Relaxed structures: Imma Ca3GeO(121) on Pm-3m Ca3SnO(110)

1 cell of Ca3GeO(121) on 2 of Ca3SnO(110), with [1-11] along [1-10]; the film is strained by +2.4% and +2.1% in the plane and −0.9% along its normal. The learned potential PET-MAD placed the film on the substrate, for up to three pairs of terminations. DFT then relaxed up to 6 Å on each side of the interface, with the rest of the substrate held and the rest of the film rigid, and the same atoms of each slab alone.

The interface (84 Ca, 14 Ge, 28 O and 14 Sn atoms), relaxed in r2SCAN+rVV10:
140
Lattice="0 6.8006 0 -9.6175 0 0 0 0 60.48" pbc="T T F"
Ca -7.22 5.445 7.233
Ca -2.411 5.445 7.233
Ca -4.812 3.309 8.542
Ca -0.003 3.309 8.542
O -7.22 3.603 8.586
O -2.411 3.603 8.586
Sn -4.813 6.731 8.638
Sn -0.004 6.731 8.638
Ca -7.214 1.62 10.074
Ca -2.405 1.62 10.074
Ca -7.214 5.021 10.417
Ca -2.405 5.021 10.417
Ca -4.81 0.031 11.979
Ca -0.001 0.031 11.979
Sn -4.811 3.364 11.997
Sn -0.003 3.364 11.997
O -7.216 6.799 12.009
O -2.408 6.799 12.009
Ca -7.213 1.7 13.668
Ca -2.404 1.7 13.668
Ca -7.213 5.101 13.668
Ca -2.404 5.101 13.668
Sn -4.809 0 15.368
Sn 0 0 15.368
O -7.213 3.4 15.368
Ca -4.809 3.4 15.368
O -2.404 3.4 15.368
Ca 0 3.4 15.368
Ca -7.213 1.7 17.068
Ca -2.404 1.7 17.068
Ca -7.213 5.101 17.068
Ca -2.404 5.101 17.068
O -7.213 0 18.768
Ca -4.809 0 18.768
O -2.404 0 18.768
Ca 0 0 18.768
Sn -4.809 3.4 18.768
Sn 0 3.4 18.768
Ca -7.213 1.7 20.469
Ca -2.404 1.7 20.469
Ca -7.213 5.101 20.469
Ca -2.404 5.101 20.469
Sn -4.809 0 22.169
Sn 0 0 22.169
O -7.213 3.4 22.169
Ca -4.809 3.4 22.169
O -2.404 3.4 22.169
Ca 0 3.4 22.169
Ca -7.213 1.7 23.869
Ca -2.404 1.7 23.869
Ca -7.213 5.101 23.869
Ca -2.404 5.101 23.869
O -7.214 0.005 25.562
Ca -4.808 0 25.556
Ca 0 0.002 25.564
Sn -4.809 3.403 25.566
Sn 0 3.403 25.56
O -2.408 6.797 25.562
Ca -7.195 1.731 27.225
Ca -2.406 5.081 27.226
Ca -2.414 1.684 27.277
Ca -7.208 5.127 27.28
Sn -9.615 0.008 28.941
Sn -4.807 0.003 28.942
O -7.216 3.398 28.956
Ca -4.808 3.427 29.007
O -2.401 3.41 28.958
Ca 0 3.383 28.966
Ca -7.203 1.659 30.563
Ca -2.343 5.154 30.564
Ca -2.417 1.79 30.697
Ca -7.274 5.019 30.699
O -7.21 0.014 32.288
Ge -9.603 3.404 32.259
Ge -4.793 3.408 32.266
Ca -4.813 6.686 32.274
O -2.413 6.789 32.286
Ca -0.004 0.109 32.367
Ca -7.051 1.841 33.79
Ca -2.366 4.959 33.785
Ca -2.568 1.574 34.027
Ca -7.272 5.232 34.028
Ca -0.007 3.241 35.448
Ge -4.823 0.001 35.54
O -2.406 3.402 35.55
Ge -0.002 0.012 35.553
O -7.232 3.401 35.551
Ca -4.82 3.557 35.648
Ca -7.218 1.553 37.038
Ca -2.214 5.246 37.042
Ca -2.425 1.852 37.327
Ca -7.425 4.961 37.323
Ca -4.825 6.647 38.699
O -7.232 -0.001 38.828
Ge -4.823 3.402 38.831
Ge -0.026 3.398 38.821
O -2.421 6.8 38.829
Ca -0.02 0.152 38.96
Ca -7.034 1.837 40.335
Ca -2.42 4.945 40.331
Ca -2.628 1.552 40.617
Ca -7.245 5.244 40.621
Ca -0.028 3.238 41.992
O -7.241 3.39 42.122
O -2.435 3.391 42.122
Ge -4.846 6.789 42.115
Ge -0.025 6.793 42.125
Ca -4.84 3.543 42.254
Ca -7.24 1.536 43.625
Ca -2.237 5.229 43.628
Ca -2.447 1.834 43.914
Ca -7.448 4.944 43.91
Ca -4.848 6.629 45.285
Ge -4.845 3.384 45.418
Ge -0.049 3.38 45.408
O -7.255 6.782 45.415
O -2.444 6.782 45.416
Ca -0.043 0.134 45.547
Ca -7.057 1.819 46.922
Ca -2.443 4.927 46.918
Ca -2.65 1.534 47.203
Ca -7.267 5.226 47.207
Ca -0.045 3.213 48.6
O -7.255 3.39 48.666
O -2.468 3.368 48.669
Ge -4.899 6.783 48.711
Ge -0.091 6.77 48.721
Ca -4.856 3.553 48.776
Ca -2.51 1.626 50.237
Ca -7.464 5.12 50.237
Ca -7.182 1.712 50.499
Ca -2.308 5.035 50.501
Ge -0.039 3.337 51.842
Ge -4.848 3.398 51.87
Ca -4.849 6.659 51.993
Ca -0.036 0.101 52.071
O -2.447 0.32 52.07
O -7.279 6.428 52.063
Ca -2.484 2.33 53.247
Ca -7.27 4.414 53.238

The strained slab of Imma Ca3GeO(121) alone (42 Ca, 14 Ge and 14 O atoms), relaxed in r2SCAN+rVV10:
70
Lattice="0 6.8006 0 -9.6175 0 0 0 0 35.84" pbc="T T F"
Ca -7.22 2.359 6.791
Ca -2.388 4.46 6.79
Ca -0.019 0.089 8.04
O -7.217 0.349 7.975
O -2.427 6.47 7.974
Ca -4.832 6.719 7.957
Ge -4.826 3.439 8.195
Ge -0.016 3.386 8.178
Ca -2.533 1.735 9.537
Ca -7.269 5.083 9.548
Ca -7.075 1.658 9.787
Ca -2.401 5.164 9.793
Ge -9.596 0.003 11.31
Ge -4.79 0.012 11.298
Ca -0.016 3.262 11.263
O -7.233 3.397 11.366
O -2.406 3.414 11.364
Ca -4.824 3.539 11.444
Ca -7.218 1.553 12.836
Ca -2.214 5.246 12.84
Ca -2.425 1.852 13.125
Ca -7.425 4.961 13.122
Ca -4.825 6.647 14.497
O -7.232 -0.001 14.626
Ge -4.823 3.402 14.63
Ge -0.026 3.398 14.619
O -2.421 6.8 14.627
Ca -0.02 0.152 14.758
Ca -7.034 1.837 16.133
Ca -2.42 4.945 16.13
Ca -2.628 1.552 16.415
Ca -7.245 5.244 16.419
Ca -0.028 3.238 17.79
O -7.241 3.39 17.921
O -2.435 3.391 17.92
Ge -4.846 6.789 17.913
Ge -0.025 6.793 17.923
Ca -4.84 3.543 18.052
Ca -7.24 1.536 19.423
Ca -2.237 5.229 19.426
Ca -2.447 1.834 19.712
Ca -7.448 4.944 19.708
Ca -4.848 6.629 21.083
Ge -4.845 3.384 21.216
Ge -0.049 3.38 21.206
O -7.255 6.782 21.213
O -2.444 6.782 21.214
Ca -0.043 0.134 21.345
Ca -7.057 1.819 22.72
Ca -2.443 4.927 22.716
Ca -2.65 1.534 23.001
Ca -7.267 5.226 23.005
Ca -0.045 3.213 24.398
O -7.255 3.39 24.464
O -2.468 3.368 24.467
Ge -4.899 6.783 24.509
Ge -0.091 6.77 24.519
Ca -4.856 3.553 24.574
Ca -2.51 1.626 26.035
Ca -7.464 5.12 26.035
Ca -7.182 1.712 26.297
Ca -2.308 5.035 26.299
Ge -0.039 3.337 27.64
Ge -4.848 3.398 27.668
Ca -4.849 6.659 27.791
Ca -0.036 0.101 27.869
O -2.447 0.32 27.868
O -7.279 6.428 27.861
Ca -2.484 2.33 29.046
Ca -7.27 4.414 29.036

The interface (84 Ca, 14 Ge, 28 O and 14 Sn atoms), relaxed in r2SCAN+rVV10:
140
Lattice="0 6.8006 0 -9.6175 0 0 0 0 60.48" pbc="T T F"
Ca -7.22 5.445 6.764
Ca -2.411 5.445 6.764
Ca -4.812 3.309 8.074
Ca -0.003 3.309 8.074
O -7.22 3.603 8.118
O -2.411 3.603 8.118
Sn -4.813 6.731 8.169
Sn -0.004 6.731 8.169
Ca -7.214 1.62 9.606
Ca -2.405 1.62 9.606
Ca -7.214 5.021 9.948
Ca -2.405 5.021 9.948
Ca -4.81 0.031 11.511
Ca -0.001 0.031 11.511
Sn -4.811 3.364 11.528
Sn -0.003 3.364 11.528
O -7.216 6.799 11.541
O -2.408 6.799 11.541
Ca -7.213 1.7 13.199
Ca -2.404 1.7 13.199
Ca -7.213 5.101 13.199
Ca -2.404 5.101 13.199
Sn -4.809 0 14.9
Sn 0 0 14.9
O -7.213 3.4 14.9
Ca -4.809 3.4 14.9
O -2.404 3.4 14.9
Ca 0 3.4 14.9
Ca -7.213 1.7 16.6
Ca -2.404 1.7 16.6
Ca -7.213 5.101 16.6
Ca -2.404 5.101 16.6
O -7.213 0 18.3
Ca -4.809 0 18.3
O -2.404 0 18.3
Ca 0 0 18.3
Sn -4.809 3.4 18.3
Sn 0 3.4 18.3
Ca -7.213 1.7 20
Ca -2.404 1.7 20
Ca -7.213 5.101 20
Ca -2.404 5.101 20
Sn -4.809 0 21.7
Sn 0 0 21.7
O -7.213 3.4 21.7
Ca -4.809 3.4 21.7
O -2.404 3.4 21.7
Ca 0 3.4 21.7
Ca -7.213 1.7 23.4
Ca -2.404 1.7 23.4
Ca -7.213 5.101 23.4
Ca -2.404 5.101 23.4
Ca -0.004 0.035 25.04
Sn -4.808 3.394 24.995
Ca -4.81 0.019 25.144
Sn -0.008 3.336 25.091
O -7.248 6.79 25.083
O -2.373 6.79 25.09
Ca -7.354 5.014 26.665
Ca -2.278 5.017 26.681
Ca -7.306 1.586 27.006
Ca -2.321 1.587 27.007
Ca -4.811 3.344 28.056
O -7.173 3.497 28.326
Sn -4.806 0.055 28.448
O -2.46 3.509 28.375
Sn -9.608 6.63 28.664
Ca -0.024 3.208 28.751
Ca -6.911 5.121 29.881
Ca -2.645 5.212 29.913
Ca -4.58 2.469 31.368
Ca -9.51 5.692 31.744
Ge -6.986 4.222 32.784
Ge -2.251 4.171 32.798
Ca -7.062 0.863 32.896
O -4.612 0.984 32.942
O -9.419 0.722 33.05
Ca -2.147 0.997 33.027
Ca -4.603 5.735 34.013
Ca -9.328 2.809 34.158
Ca -4.724 2.39 34.695
Ca -9.407 6.253 34.863
Ca -2.224 4.166 35.994
Ge -7.01 0.885 36.129
O -9.432 4.279 36.114
O -4.606 4.281 36.093
Ge -2.203 0.904 36.154
Ca -6.999 4.387 36.183
Ca -9.424 2.43 37.605
Ca -4.42 6.123 37.609
Ca -4.63 2.728 37.894
Ca -0.013 5.838 37.89
Ca -7.031 0.723 39.266
O -9.438 0.876 39.395
O -4.627 0.875 39.396
Ge -7.028 4.278 39.398
Ge -2.232 4.274 39.388
Ca -2.226 1.028 39.527
Ca -9.24 2.714 40.902
Ca -4.626 5.821 40.898
Ca -4.833 2.429 41.184
Ca -9.45 6.12 41.187
Ca -2.233 4.114 42.559
Ge -7.052 0.865 42.682
Ge -2.231 0.869 42.691
O -9.447 4.267 42.689
O -4.64 4.267 42.689
Ca -7.046 4.42 42.82
Ca -9.446 2.412 44.191
Ca -4.442 6.105 44.195
Ca -4.653 2.711 44.481
Ca -0.036 5.82 44.477
Ca -7.053 0.705 45.852
O -9.46 0.858 45.982
O -4.649 0.857 45.983
Ge -7.051 4.261 45.985
Ge -2.254 4.257 45.975
Ca -2.248 1.01 46.114
Ca -9.262 2.696 47.489
Ca -4.649 5.803 47.485
Ca -4.856 2.411 47.77
Ca -9.473 6.102 47.774
Ca -2.258 4.105 49.186
O -4.681 4.232 49.237
O -9.46 4.279 49.237
Ge -7.068 0.845 49.256
Ge -2.242 0.859 49.261
Ca -7.069 4.417 49.346
Ca -9.42 2.398 50.643
Ca -4.509 6.104 50.649
Ca -4.744 2.689 51.197
Ca -9.605 5.821 51.194
Ge -2.296 4.224 52.414
Ge -7.106 4.283 52.441
O -4.674 0.554 52.545
Ca -7.093 0.756 52.488
Ca -2.285 0.968 52.536
O -9.501 1.163 52.552
Ca -9.476 3.138 53.744
Ca -4.674 5.379 53.742

The strained slab of Imma Ca3GeO(121) alone (42 Ca, 14 Ge and 14 O atoms), relaxed in r2SCAN+rVV10:
70
Lattice="0 6.8006 0 -9.6175 0 0 0 0 35.84" pbc="T T F"
Ca -4.628 3.16 6.864
Ca -9.445 5.389 6.862
O -9.419 0.572 8.056
Ca -7.015 0.802 8.055
Ca -2.207 0.942 8.107
O -4.623 1.177 8.06
Ge -7.012 4.303 8.198
Ge -2.206 4.251 8.176
Ca -9.339 2.686 9.415
Ca -4.585 5.867 9.423
Ca -4.729 2.428 9.944
Ca -9.45 6.127 9.946
Ge -7.03 0.872 11.331
Ge -2.21 0.886 11.339
Ca -2.217 4.148 11.268
O -9.445 4.251 11.366
O -4.609 4.304 11.364
Ca -7.028 4.395 11.429
Ca -9.43 2.427 12.836
Ca -4.426 6.12 12.84
Ca -4.636 2.726 13.126
Ca -0.019 5.835 13.122
Ca -7.037 0.72 14.497
O -9.444 0.873 14.627
O -4.633 0.873 14.627
Ge -7.035 4.276 14.63
Ge -2.238 4.272 14.62
Ca -2.232 1.026 14.759
Ca -9.246 2.711 16.134
Ca -4.632 5.819 16.13
Ca -4.839 2.426 16.415
Ca -9.457 6.117 16.419
Ca -2.239 4.112 17.79
Ge -7.058 0.863 17.913
Ge -2.237 0.867 17.923
O -9.453 4.264 17.921
O -4.646 4.265 17.92
Ca -7.052 4.417 18.052
Ca -9.452 2.409 19.423
Ca -4.449 6.102 19.427
Ca -4.659 2.708 19.712
Ca -0.042 5.817 19.708
Ca -7.059 0.702 21.084
O -9.466 0.856 21.213
O -4.656 0.855 21.214
Ge -7.057 4.258 21.216
Ge -2.26 4.254 21.206
Ca -2.254 1.008 21.345
Ca -9.269 2.693 22.72
Ca -4.655 5.801 22.716
Ca -4.862 2.408 23.002
Ca -9.479 6.1 23.006
Ca -2.264 4.103 24.417
Ge -7.074 0.843 24.487
Ge -2.248 0.857 24.492
O -4.688 4.23 24.468
O -9.466 4.277 24.469
Ca -7.075 4.414 24.578
Ca -9.426 2.395 25.874
Ca -4.515 6.101 25.88
Ca -4.75 2.686 26.429
Ca -9.611 5.818 26.426
Ge -2.303 4.222 27.646
Ca -7.099 0.753 27.719
Ge -7.112 4.28 27.672
O -4.68 0.551 27.776
Ca -2.291 0.965 27.767
O -9.507 1.16 27.784
Ca -9.482 3.135 28.976
Ca -4.68 5.377 28.974
